Relaxed structures from a DFT study of Ag on Ru's site at the top of the slip by 1/3[-12-10] on (10-10) in Ru (P63/mmc)

They can include metastable forms and reference structures, such as a clean host or a free molecule. Learned potentials proposed many of the starting structures, and made any amorphous part.

A guest at one site (AgRu143), relaxed in r2SCAN with the slip held:
144
Lattice="5.4086 -8.5252 0 5.4086 8.5252 0 0.2704 0 21.2724" pbc="T T T"
Ru 5.408 -5.329 0.715
Ru 2.704 -1.065 0.712
Ru 5.409 -1.064 0.714
Ru 8.113 -1.066 0.714
Ru 2.704 3.197 0.712
Ru 5.409 3.196 0.714
Ru 8.113 3.197 0.714
Ru 5.408 7.46 0.715
Ru 4.056 -3.196 1.491
Ru 6.761 -3.197 1.491
Ru 1.349 1.066 1.492
Ru 4.059 1.066 1.492
Ru 6.763 1.066 1.491
Ru 9.464 1.066 1.493
Ru 4.056 5.328 1.491
Ru 6.761 5.328 1.491
Ru 4.058 -5.328 3.046
Ru 6.761 -5.328 3.047
Ru 1.352 -1.066 3.047
Ru 4.056 -1.067 3.047
Ru 6.76 -1.065 3.047
Ru 9.467 -1.065 3.046
Ru 4.056 3.198 3.047
Ru 6.76 3.196 3.047
Ru 5.415 -7.46 3.845
Ru 2.704 -3.194 3.831
Ru 5.408 -3.197 3.829
Ru 8.112 -3.2 3.831
Ru 2.703 1.066 3.828
Ru 5.405 1.066 3.842
Ru 8.114 1.066 3.829
Ru 5.408 5.328 3.829
Ru 5.405 -5.327 5.399
Ru 2.702 -1.058 5.403
Ru 5.412 -1.068 5.398
Ru 8.115 -1.072 5.399
Ru 2.702 3.189 5.403
Ru 5.412 3.199 5.398
Ru 8.115 3.203 5.399
Ru 5.405 7.458 5.399
Ru 4.059 -3.199 6.187
Ru 6.757 -3.191 6.186
Ru 1.337 1.066 6.181
Ru 4.078 1.066 6.157
Ru 6.759 1.066 6.196
Ru 9.464 1.066 6.197
Ru 4.059 5.33 6.187
Ru 6.757 5.323 6.186
Ru 4.057 -5.319 7.673
Ru 6.754 -5.273 7.663
Ru 1.345 -1.121 7.663
Ru 4.055 -1.108 7.662
Ru 6.769 -1.075 7.668
Ru 9.465 -1.075 7.673
Ru 4.055 3.239 7.662
Ru 6.769 3.206 7.668
Ru 8.114 1.066 8.546
Ru 5.355 -7.46 8.573
Ru 2.704 -3.201 8.572
Ru 5.403 -3.177 8.579
Ru 8.113 -3.193 8.572
Ag 2.707 1.066 8.604
Ru 5.468 1.066 8.579
Ru 5.403 5.308 8.579
Ru 4.33 -5.345 10.232
Ru 7.021 -5.294 10.228
Ru 1.612 -1.1 10.228
Ru 4.34 -1.094 10.241
Ru 7.025 -1.045 10.231
Ru 9.738 -1.049 10.232
Ru 4.34 3.225 10.241
Ru 7.025 3.176 10.231
Ru 5.689 -7.46 11.122
Ru 2.974 -3.207 11.126
Ru 5.678 -3.204 11.124
Ru 8.383 -3.187 11.126
Ru 5.666 1.066 11.129
Ru 8.381 1.066 11.123
Ru 5.678 5.336 11.124
Ru 2.982 1.066 11.174
Ru 5.677 -5.329 12.604
Ru 2.976 -1.08 12.598
Ru 5.681 -1.068 12.601
Ru 8.382 -1.063 12.596
Ru 2.976 3.211 12.598
Ru 5.681 3.199 12.601
Ru 8.382 3.194 12.596
Ru 5.677 7.46 12.604
Ru 4.326 -3.198 13.395
Ru 7.034 -3.198 13.395
Ru 1.625 1.066 13.394
Ru 4.322 1.066 13.396
Ru 7.03 1.066 13.394
Ru 9.736 1.066 13.391
Ru 4.326 5.33 13.395
Ru 7.034 5.329 13.395
Ru 4.327 -5.33 14.965
Ru 7.031 -5.329 14.966
Ru 1.622 -1.065 14.966
Ru 4.327 -1.066 14.966
Ru 7.032 -1.064 14.966
Ru 9.735 -1.064 14.965
Ru 4.327 3.198 14.966
Ru 7.032 3.195 14.966
Ru 5.678 -7.46 15.749
Ru 2.974 -3.198 15.748
Ru 5.679 -3.197 15.747
Ru 8.383 -3.196 15.748
Ru 8.383 1.066 15.748
Ru 5.679 5.328 15.747
Ru 2.974 1.066 15.75
Ru 5.68 1.066 15.75
Ru 5.678 -5.327 17.301
Ru 2.975 -1.066 17.301
Ru 5.68 -1.066 17.302
Ru 8.383 -1.066 17.303
Ru 2.975 3.197 17.301
Ru 5.68 3.198 17.302
Ru 8.383 3.197 17.303
Ru 5.678 7.458 17.301
Ru 4.327 -3.197 18.082
Ru 7.031 -3.197 18.082
Ru 1.622 1.066 18.081
Ru 4.328 1.066 18.081
Ru 7.031 1.066 18.082
Ru 9.736 1.066 18.083
Ru 4.327 5.328 18.082
Ru 7.031 5.328 18.082
Ru 4.328 -5.328 19.646
Ru 7.031 -5.328 19.646
Ru 1.623 -1.065 19.646
Ru 4.326 -1.065 19.646
Ru 7.031 -1.066 19.647
Ru 9.736 -1.065 19.646
Ru 4.326 3.196 19.646
Ru 7.031 3.197 19.647
Ru 5.681 -7.46 20.422
Ru 2.975 -3.197 20.421
Ru 5.679 -3.197 20.421
Ru 8.384 -3.197 20.421
Ru 2.974 1.066 20.421
Ru 5.677 1.066 20.422
Ru 8.384 1.066 20.421
Ru 5.679 5.328 20.421

A guest at one site (AgRu143), relaxed in r2SCAN with the slip held:
144
Lattice="5.4086 -8.5252 0 5.4086 8.5252 0 0.2704 0 21.2724" pbc="T T T"
Ru 5.407 -5.328 0.71
Ru 2.704 -1.066 0.711
Ru 5.409 -1.065 0.71
Ru 8.112 -1.065 0.711
Ru 2.705 3.197 0.71
Ru 5.411 3.197 0.71
Ru 8.111 3.197 0.712
Ru 5.409 7.459 0.71
Ru 4.055 -3.199 1.493
Ru 6.76 -3.198 1.49
Ru 1.352 1.066 1.49
Ru 4.058 1.068 1.492
Ru 6.761 1.068 1.493
Ru 9.464 1.068 1.493
Ru 4.058 5.326 1.492
Ru 6.761 5.326 1.493
Ru 1.353 -1.065 3.044
Ru 4.057 -1.066 3.045
Ru 6.761 -1.066 3.044
Ru 9.465 -1.065 3.045
Ru 6.761 3.197 3.044
Ru 4.069 -5.328 3.061
Ru 6.761 -5.328 3.053
Ru 4.043 3.197 3.062
Ru 5.408 -7.465 3.828
Ru 2.706 -3.199 3.828
Ru 5.408 -3.192 3.828
Ru 8.112 -3.19 3.828
Ru 2.704 1.059 3.828
Ru 5.408 1.066 3.828
Ru 8.115 1.068 3.828
Ru 5.408 5.327 3.828
Ru 5.386 -5.328 5.37
Ru 2.711 -1.074 5.392
Ru 5.403 -1.06 5.391
Ru 8.119 -1.057 5.392
Ru 2.729 3.197 5.359
Ru 5.408 3.197 5.405
Ru 8.11 3.197 5.403
Ru 5.403 7.454 5.391
Ru 4.062 -3.204 6.2
Ru 6.764 -3.149 6.18
Ru 1.356 1.018 6.18
Ru 4.049 1.07 6.191
Ru 6.758 1.067 6.189
Ru 9.471 1.073 6.2
Ru 4.049 5.324 6.191
Ru 6.758 5.327 6.189
Ru 4.034 -5.328 7.694
Ag 6.749 -5.328 7.746
Ru 1.356 -1.072 7.664
Ru 4.064 -1.065 7.662
Ru 6.765 -1.06 7.664
Ru 9.472 -1.066 7.662
Ru 4.067 3.197 7.686
Ru 6.762 3.197 7.67
Ru 5.378 -7.565 8.598
Ru 2.696 -3.181 8.556
Ru 5.378 -3.091 8.598
Ru 8.151 -3.09 8.593
Ru 2.742 0.959 8.593
Ru 8.105 1.049 8.556
Ru 5.409 1.063 8.561
Ru 5.409 5.331 8.561
Ru 4.343 -5.328 10.229
Ru 1.611 -1.071 10.23
Ru 4.322 -1.061 10.226
Ru 7.02 -1.061 10.23
Ru 9.73 -1.071 10.226
Ru 4.321 3.197 10.235
Ru 7.037 3.197 10.224
Ru 7.048 -5.328 10.329
Ru 5.676 -7.449 11.131
Ru 2.978 -3.202 11.119
Ru 5.676 -3.207 11.131
Ru 8.385 -3.203 11.133
Ru 2.976 1.072 11.133
Ru 5.677 1.072 11.123
Ru 8.386 1.071 11.119
Ru 5.677 5.322 11.123
Ru 5.675 -5.328 12.612
Ru 2.973 -1.068 12.592
Ru 5.677 -1.066 12.595
Ru 8.382 -1.064 12.592
Ru 2.98 3.197 12.599
Ru 5.683 3.197 12.602
Ru 8.385 3.197 12.598
Ru 5.677 7.459 12.595
Ru 4.325 -3.195 13.394
Ru 7.031 -3.192 13.398
Ru 1.623 1.06 13.398
Ru 4.328 1.064 13.395
Ru 7.032 1.065 13.39
Ru 9.733 1.064 13.394
Ru 4.328 5.33 13.395
Ru 7.032 5.329 13.39
Ru 4.325 -5.328 14.97
Ru 7.032 -5.328 14.968
Ru 1.622 -1.067 14.964
Ru 4.326 -1.066 14.963
Ru 7.031 -1.065 14.964
Ru 9.735 -1.066 14.963
Ru 4.329 3.197 14.971
Ru 7.032 3.197 14.964
Ru 5.679 -7.46 15.748
Ru 2.974 -3.196 15.748
Ru 5.679 -3.196 15.748
Ru 8.383 -3.197 15.748
Ru 2.975 1.066 15.748
Ru 5.68 1.065 15.748
Ru 8.383 1.065 15.748
Ru 5.68 5.328 15.748
Ru 5.679 -5.328 17.3
Ru 2.974 -1.066 17.3
Ru 5.68 -1.066 17.3
Ru 8.382 -1.066 17.3
Ru 2.975 3.197 17.3
Ru 5.68 3.197 17.301
Ru 8.382 3.197 17.302
Ru 5.68 7.46 17.3
Ru 4.326 -3.197 18.081
Ru 7.031 -3.197 18.081
Ru 1.622 1.066 18.081
Ru 4.328 1.066 18.08
Ru 7.031 1.066 18.079
Ru 9.734 1.066 18.081
Ru 4.328 5.328 18.08
Ru 7.031 5.328 18.079
Ru 4.329 -5.328 19.647
Ru 7.031 -5.328 19.647
Ru 1.623 -1.066 19.643
Ru 4.327 -1.066 19.645
Ru 7.031 -1.065 19.643
Ru 9.736 -1.066 19.645
Ru 4.325 3.197 19.648
Ru 7.031 3.197 19.646
Ru 5.679 -7.461 20.419
Ru 2.976 -3.197 20.42
Ru 5.679 -3.196 20.419
Ru 8.383 -3.196 20.419
Ru 2.974 1.065 20.419
Ru 5.678 1.066 20.42
Ru 8.385 1.066 20.42
Ru 5.678 5.328 20.42

A guest at one site (AgRu143), relaxed in r2SCAN with the slip held:
144
Lattice="5.4086 -8.5252 0 5.4086 8.5252 0 0.2704 0 21.2724" pbc="T T T"
Ru 5.409 -5.327 0.712
Ru 2.704 -1.067 0.713
Ru 5.408 -1.065 0.711
Ru 8.113 -1.065 0.712
Ru 2.704 3.198 0.713
Ru 5.408 3.196 0.711
Ru 8.113 3.196 0.712
Ru 5.409 7.458 0.712
Ru 4.057 -3.197 1.489
Ru 6.761 -3.2 1.493
Ru 1.352 1.066 1.491
Ru 4.053 1.066 1.507
Ru 6.761 1.066 1.491
Ru 9.468 1.066 1.507
Ru 4.057 5.328 1.489
Ru 6.761 5.331 1.493
Ru 4.055 -5.323 3.043
Ru 4.058 -1.071 3.043
Ru 6.761 -1.068 3.045
Ru 9.463 -1.071 3.043
Ru 4.058 3.202 3.043
Ru 6.761 3.199 3.045
Ru 6.76 -5.334 3.051
Ru 1.352 -1.06 3.051
Ru 5.382 -7.46 3.796
Ru 2.708 -3.205 3.823
Ru 5.405 -3.189 3.825
Ru 8.116 -3.189 3.823
Ru 2.73 1.066 3.797
Ru 5.404 1.066 3.836
Ru 8.119 1.066 3.837
Ru 5.405 5.32 3.825
Ru 5.389 -5.276 5.394
Ru 2.725 -1.121 5.393
Ru 5.407 -1.072 5.407
Ru 8.113 -1.072 5.406
Ru 5.407 3.204 5.407
Ru 8.113 3.203 5.406
Ru 2.725 3.252 5.393
Ru 5.389 7.407 5.394
Ru 4.055 -3.198 6.202
Ru 6.76 -3.192 6.192
Ag 1.354 1.066 6.171
Ru 4.098 1.066 6.201
Ru 6.761 1.066 6.196
Ru 9.425 1.066 6.204
Ru 4.055 5.329 6.202
Ru 6.76 5.324 6.192
Ru 4.064 -5.332 7.675
Ru 6.761 -5.268 7.696
Ru 1.353 -1.126 7.696
Ru 4.047 -1.066 7.673
Ru 6.762 -1.066 7.677
Ru 9.472 -1.062 7.675
Ru 4.047 3.197 7.673
Ru 6.762 3.198 7.677
Ru 5.455 -7.46 8.611
Ru 2.692 -3.21 8.575
Ru 5.406 -3.178 8.566
Ru 8.1 -3.184 8.575
Ru 2.683 1.066 8.599
Ru 5.419 1.066 8.569
Ru 8.107 1.066 8.574
Ru 5.406 5.309 8.566
Ru 7.032 -5.354 10.245
Ru 4.321 -5.311 10.235
Ru 4.329 -1.072 10.236
Ru 7.033 -1.063 10.233
Ru 9.73 -1.083 10.235
Ru 1.624 -1.04 10.245
Ru 4.329 3.204 10.236
Ru 7.033 3.194 10.233
Ru 5.657 -7.46 11.136
Ru 2.972 -3.198 11.126
Ru 5.686 -3.2 11.124
Ru 8.381 -3.196 11.126
Ru 2.989 1.066 11.117
Ru 5.677 1.066 11.125
Ru 8.384 1.066 11.124
Ru 5.686 5.331 11.124
Ru 5.677 -5.329 12.598
Ru 2.977 -1.064 12.594
Ru 5.678 -1.065 12.598
Ru 8.384 -1.066 12.601
Ru 2.977 3.195 12.594
Ru 5.678 3.196 12.598
Ru 8.384 3.197 12.601
Ru 5.677 7.461 12.598
Ru 4.328 -3.197 13.392
Ru 7.032 -3.197 13.393
Ru 1.621 1.066 13.389
Ru 4.331 1.066 13.399
Ru 7.03 1.066 13.393
Ru 9.731 1.066 13.4
Ru 4.328 5.329 13.392
Ru 7.032 5.328 13.393
Ru 4.326 -5.327 14.966
Ru 7.032 -5.328 14.964
Ru 1.623 -1.066 14.964
Ru 4.328 -1.066 14.965
Ru 7.031 -1.067 14.966
Ru 9.734 -1.066 14.966
Ru 4.328 3.197 14.965
Ru 7.031 3.198 14.966
Ru 5.679 -7.46 15.745
Ru 2.975 -3.197 15.746
Ru 5.679 -3.197 15.747
Ru 8.384 -3.197 15.746
Ru 2.975 1.066 15.746
Ru 5.679 1.066 15.746
Ru 8.382 1.066 15.747
Ru 5.679 5.328 15.747
Ru 5.679 -5.329 17.299
Ru 2.975 -1.066 17.3
Ru 5.679 -1.066 17.3
Ru 8.384 -1.066 17.3
Ru 2.975 3.197 17.3
Ru 5.679 3.197 17.3
Ru 8.384 3.197 17.3
Ru 5.679 7.46 17.299
Ru 4.327 -3.197 18.081
Ru 7.031 -3.198 18.079
Ru 1.623 1.066 18.081
Ru 4.325 1.066 18.08
Ru 7.031 1.066 18.082
Ru 9.737 1.066 18.08
Ru 4.327 5.328 18.081
Ru 7.031 5.329 18.079
Ru 4.327 -5.33 19.645
Ru 7.031 -5.329 19.645
Ru 1.623 -1.065 19.645
Ru 4.327 -1.064 19.645
Ru 7.031 -1.067 19.645
Ru 9.735 -1.064 19.645
Ru 4.327 3.195 19.645
Ru 7.031 3.199 19.645
Ru 5.678 -7.46 20.419
Ru 2.975 -3.197 20.417
Ru 5.679 -3.198 20.417
Ru 8.383 -3.197 20.417
Ru 2.976 1.066 20.419
Ru 5.683 1.066 20.416
Ru 8.38 1.066 20.417
Ru 5.679 5.329 20.417

A guest at one site (AgRu143), relaxed in r2SCAN with the slip held:
144
Lattice="5.4086 -8.5252 0 5.4086 8.5252 0 0.2704 0 21.2724" pbc="T T T"
Ru 5.369 -5.328 0.719
Ru 2.704 -1.068 0.716
Ru 5.409 -1.065 0.713
Ru 8.113 -1.063 0.716
Ag 2.704 3.197 0.711
Ru 5.448 3.197 0.719
Ru 8.113 3.197 0.72
Ru 5.409 7.459 0.713
Ru 4.053 -3.194 1.498
Ru 6.747 -3.145 1.509
Ru 1.338 1.014 1.509
Ru 4.07 1.014 1.509
Ru 6.764 1.063 1.498
Ru 9.462 1.062 1.498
Ru 6.764 5.331 1.498
Ru 4.07 5.38 1.509
Ru 4.057 -5.328 3.053
Ru 6.738 -5.328 3.088
Ru 1.351 -1.074 3.059
Ru 4.057 -1.074 3.059
Ru 6.759 -1.057 3.059
Ru 9.466 -1.057 3.059
Ru 4.079 3.197 3.086
Ru 6.76 3.197 3.053
Ru 5.406 -7.465 3.84
Ru 2.704 -3.193 3.841
Ru 5.406 -3.192 3.84
Ru 8.113 -3.201 3.832
Ru 2.704 1.07 3.832
Ru 5.411 1.061 3.84
Ru 8.113 1.062 3.841
Ru 5.411 5.333 3.84
Ru 5.415 -5.328 5.394
Ru 2.704 -1.063 5.409
Ru 5.409 -1.066 5.411
Ru 8.113 -1.069 5.409
Ru 2.704 3.197 5.412
Ru 5.403 3.197 5.394
Ru 8.112 3.197 5.41
Ru 5.409 7.459 5.411
Ru 4.057 -3.197 6.207
Ru 6.76 -3.196 6.205
Ru 1.352 1.065 6.205
Ru 4.057 1.065 6.205
Ru 6.76 1.066 6.207
Ru 9.466 1.066 6.207
Ru 4.057 5.329 6.205
Ru 6.76 5.328 6.207
Ru 4.056 -5.328 7.679
Ru 6.758 -5.328 7.677
Ru 1.352 -1.065 7.68
Ru 4.056 -1.065 7.679
Ru 6.76 -1.067 7.68
Ru 9.465 -1.066 7.679
Ru 4.06 3.197 7.677
Ru 6.761 3.197 7.678
Ru 5.407 -7.457 8.565
Ru 2.705 -3.196 8.566
Ru 5.407 -3.2 8.565
Ru 8.113 -3.199 8.567
Ru 2.704 1.068 8.567
Ru 5.41 1.069 8.566
Ru 8.113 1.065 8.566
Ru 5.41 5.325 8.566
Ru 4.328 -5.328 10.233
Ru 7.03 -5.328 10.231
Ru 1.623 -1.066 10.233
Ru 4.327 -1.066 10.233
Ru 7.032 -1.066 10.233
Ru 9.736 -1.065 10.233
Ru 4.327 3.197 10.231
Ru 7.03 3.197 10.232
Ru 5.679 -7.46 11.12
Ru 2.975 -3.198 11.12
Ru 5.679 -3.197 11.12
Ru 8.383 -3.197 11.121
Ru 2.975 1.066 11.121
Ru 5.679 1.066 11.12
Ru 8.383 1.066 11.12
Ru 5.679 5.328 11.12
Ru 5.68 -5.328 12.594
Ru 2.975 -1.065 12.594
Ru 5.679 -1.066 12.593
Ru 8.383 -1.066 12.594
Ru 2.975 3.197 12.594
Ru 5.677 3.197 12.594
Ru 8.383 3.197 12.596
Ru 5.679 7.46 12.593
Ru 4.328 -3.197 13.388
Ru 7.031 -3.196 13.388
Ru 1.623 1.065 13.388
Ru 4.327 1.065 13.388
Ru 7.03 1.065 13.388
Ru 9.736 1.065 13.388
Ru 4.327 5.329 13.388
Ru 7.03 5.329 13.388
Ru 4.324 -5.328 14.958
Ru 7.032 -5.328 14.958
Ru 1.622 -1.067 14.96
Ru 4.327 -1.067 14.96
Ru 7.031 -1.064 14.96
Ru 9.736 -1.064 14.96
Ru 4.326 3.197 14.958
Ru 7.034 3.197 14.957
Ru 5.678 -7.457 15.743
Ru 2.975 -3.2 15.742
Ru 5.678 -3.199 15.743
Ru 8.383 -3.196 15.739
Ru 2.975 1.065 15.739
Ru 5.68 1.068 15.743
Ru 8.383 1.069 15.742
Ru 5.68 5.326 15.743
Ru 5.689 -5.328 17.31
Ru 2.975 -1.067 17.293
Ru 5.679 -1.066 17.295
Ru 8.383 -1.065 17.293
Ru 2.975 3.197 17.297
Ru 5.669 3.197 17.311
Ru 8.383 3.197 17.292
Ru 5.679 7.46 17.295
Ru 4.328 -3.198 18.077
Ru 7.03 -3.191 18.073
Ru 1.622 1.059 18.073
Ru 4.328 1.059 18.073
Ru 7.03 1.066 18.077
Ru 9.737 1.066 18.077
Ru 4.328 5.335 18.073
Ru 7.03 5.328 18.077
Ru 4.326 -5.328 19.645
Ru 7.012 -5.328 19.607
Ru 1.617 -1.076 19.639
Ru 4.332 -1.077 19.639
Ru 7.026 -1.055 19.639
Ru 9.74 -1.055 19.639
Ru 4.346 3.197 19.606
Ru 7.032 3.197 19.645
Ru 5.683 -7.46 20.424
Ru 2.975 -3.196 20.418
Ru 5.683 -3.196 20.424
Ru 8.383 -3.143 20.4
Ru 2.975 1.012 20.4
Ru 5.675 1.065 20.423
Ru 8.383 1.064 20.418
Ru 5.675 5.329 20.423

A guest at one site (AgRu143), relaxed in r2SCAN with the slip held:
144
Lattice="5.4086 -8.5252 0 5.4086 8.5252 0 0.2704 0 21.2724" pbc="T T T"
Ru 2.706 -1.073 0.724
Ru 5.407 -1.059 0.724
Ru 8.115 -1.059 0.724
Ru 5.406 3.197 0.716
Ru 8.115 3.197 0.716
Ru 5.407 7.453 0.724
Ru 5.385 -5.328 0.752
Ru 2.727 3.197 0.751
Ru 4.055 -3.192 1.504
Ru 6.761 -3.201 1.495
Ru 1.352 1.07 1.495
Ru 4.059 1.061 1.504
Ru 6.76 1.063 1.504
Ru 9.463 1.061 1.504
Ru 4.059 5.333 1.504
Ru 6.76 5.331 1.504
Ru 4.061 -5.328 3.04
Ru 4.052 3.197 3.04
Ru 6.761 -5.328 3.057
Ru 1.352 -1.061 3.053
Ru 4.057 -1.066 3.056
Ru 6.761 -1.07 3.053
Ru 9.465 -1.065 3.056
Ru 6.761 3.197 3.056
Ru 5.409 -7.461 3.836
Ru 2.705 -3.198 3.837
Ru 5.409 -3.195 3.836
Ru 8.112 -3.196 3.836
Ru 2.704 1.064 3.836
Ru 5.408 1.066 3.837
Ru 8.114 1.067 3.837
Ru 5.408 5.328 3.837
Ru 5.407 -5.328 5.409
Ru 2.704 -1.066 5.41
Ru 5.409 -1.066 5.41
Ru 8.112 -1.066 5.41
Ru 2.706 3.197 5.409
Ru 5.412 3.197 5.411
Ru 8.109 3.197 5.412
Ru 5.409 7.46 5.41
Ru 4.056 -3.198 6.203
Ru 6.761 -3.197 6.204
Ru 1.352 1.066 6.204
Ru 4.056 1.066 6.203
Ru 6.761 1.065 6.203
Ru 9.465 1.066 6.203
Ru 4.056 5.327 6.203
Ru 6.761 5.329 6.203
Ru 4.056 -5.328 7.676
Ru 6.761 -5.328 7.675
Ru 1.353 -1.065 7.677
Ru 4.056 -1.066 7.676
Ru 6.761 -1.066 7.677
Ru 9.465 -1.066 7.676
Ru 4.056 3.197 7.675
Ru 6.76 3.197 7.676
Ru 5.409 -7.46 8.564
Ru 2.705 -3.197 8.565
Ru 5.409 -3.197 8.564
Ru 8.112 -3.198 8.565
Ru 2.704 1.067 8.565
Ru 5.408 1.065 8.565
Ru 8.113 1.066 8.565
Ru 5.408 5.329 8.565
Ru 4.327 -5.328 10.232
Ru 7.031 -5.328 10.232
Ru 1.622 -1.065 10.231
Ru 4.327 -1.066 10.23
Ru 7.031 -1.067 10.231
Ru 9.735 -1.065 10.23
Ru 4.326 3.197 10.231
Ru 7.032 3.197 10.232
Ru 5.678 -7.46 11.118
Ru 2.975 -3.196 11.119
Ru 5.678 -3.197 11.118
Ru 8.384 -3.197 11.119
Ru 2.976 1.065 11.119
Ru 5.679 1.064 11.118
Ru 8.384 1.065 11.119
Ru 5.679 5.33 11.118
Ru 5.679 -5.328 12.59
Ru 2.974 -1.066 12.591
Ru 5.679 -1.065 12.591
Ru 8.383 -1.065 12.591
Ru 2.974 3.197 12.589
Ru 5.685 3.197 12.587
Ru 8.377 3.197 12.589
Ru 5.679 7.459 12.591
Ru 4.325 -3.199 13.388
Ru 7.031 -3.197 13.384
Ru 1.622 1.065 13.384
Ru 4.328 1.068 13.388
Ru 7.031 1.067 13.387
Ru 9.734 1.068 13.388
Ru 4.328 5.326 13.388
Ru 7.031 5.327 13.387
Ru 4.337 -5.328 14.973
Ru 7.031 -5.328 14.961
Ru 1.623 -1.067 14.956
Ru 4.327 -1.066 14.958
Ru 7.031 -1.065 14.956
Ru 9.735 -1.066 14.958
Ru 4.317 3.197 14.973
Ru 7.031 3.197 14.953
Ru 5.678 -7.467 15.739
Ru 2.975 -3.198 15.742
Ru 5.678 -3.19 15.739
Ru 8.384 -3.19 15.739
Ru 2.976 1.058 15.739
Ru 5.679 1.066 15.742
Ru 8.384 1.066 15.742
Ru 5.679 5.328 15.742
Ru 5.662 -5.328 17.26
Ru 2.981 -1.077 17.291
Ru 5.673 -1.054 17.291
Ru 8.389 -1.054 17.291
Ru 2.992 3.197 17.26
Ru 5.68 3.197 17.297
Ru 8.382 3.197 17.297
Ru 5.673 7.448 17.291
Ru 4.331 -3.197 18.082
Ru 7.031 -3.14 18.06
Ru 1.623 1.009 18.06
Ru 4.322 1.065 18.082
Ru 7.031 1.064 18.078
Ru 9.74 1.065 18.082
Ru 4.322 5.328 18.082
Ru 7.031 5.33 18.078
Ru 4.286 -5.328 19.65
Ag 7.031 -5.328 19.644
Ru 1.623 -1.068 19.647
Ru 4.327 -1.066 19.644
Ru 7.031 -1.063 19.647
Ru 9.735 -1.066 19.644
Ru 4.367 3.197 19.65
Ru 7.031 3.197 19.652
Ru 5.664 -7.51 20.433
Ru 2.971 -3.192 20.422
Ru 5.664 -3.146 20.433
Ru 8.398 -3.146 20.433
Ru 2.989 1.014 20.433
Ru 5.683 1.061 20.423
Ru 8.38 1.061 20.422
Ru 5.683 5.332 20.423
